Ta3PtB4 (Pmmm)

Ta3PtB4 was built from V3PtB4 (Pmmm; itself a constructed crystal) by replacing V by Ta.

Method
The geometry is from r2SCAN (our DFT code, 500 eV cutoff) under symmetry constraints. Values from PBEsol (our DFT code), the machine-learned potential PET-OMat-S and optPBE-vdW (VASP) follow a separate relaxation.

Computing times, on virtual CPUs of a shared AMD EPYC server
Method | k-points | One run
r2SCAN (our DFT code) | 12×12×4 | 65 s on 1 CPU
r2SCAN (GPAW) | 12×12×4 | not given
PBEsol (our DFT code) | 12×12×4 | 50 s on 1 CPU
optPBE-vdW (VASP) | 12×12×4 | not given
r2SCAN+SOC (our DFT code) | 12×12×4 | 61 s on 2 CPUs
HSE06 (our DFT code) | 10×10×3 | 61 s on 2 CPUs
PET-OMat-S | n/a | under 1 s on 1 CPU
One run is the wall time to compute the 8-atom cell from scratch, at fixed geometry with those k-points, plus any analysis of its bands, orbitals and charges, which differs between methods.

optPBE-vdW is a nonlocal van der Waals functional whose exchange was fitted to molecular dimers. The density of states is a broadened average over interpolated bands, and can be 20% or more from the value at the Fermi level itself.

Structure
{"space_group": "Pmmm (No. 47)", "abc_angstrom": [3.121, 3.375, 8.341], "angles": [90, 90, 90], "sites": [["B", "2r", 0, 0.5, 0.2203], ["B", "2t", 0.5, 0.5, 0.1093], ["Ta", "1a", 0, 0, 0], ["Ta", "2s", 0.5, 0, 0.3047], ["Pt", "1g", 0, 0.5, 0.5]]}

Properties
Property | r2SCAN | PBEsol | PET-OMat-S | optPBE-vdW
Formation energy (eV/atom) | −0.731 | −0.742 | −0.697 | −0.643
Volume per atom (Å³) | 10.98 | 10.86 | 11.13 | 11.25
Bulk modulus (GPa) | n/a | 302 | 266 | n/a
Density of states at E_F (states/eV per atom) | 0.37 | 0.39 | n/a | 0.41
Shear modulus (GPa) | n/a | 156 | 121 | n/a
Debye temperature from elasticity (K) | n/a | 484 | 430 | n/a
Highest phonon at Γ (cm⁻¹) | n/a | 743 | 752 | n/a

It has no band gap in r2SCAN, and the states at the Fermi level are mainly Ta d. It has none in HSE06 either.

Stability
At 0 K, PBEsol finds no imaginary vibration at the zone centre, though PET-OMat-S finds it unstable, with imaginary vibration in a supercell of 32 atoms (down to 62i cm⁻¹).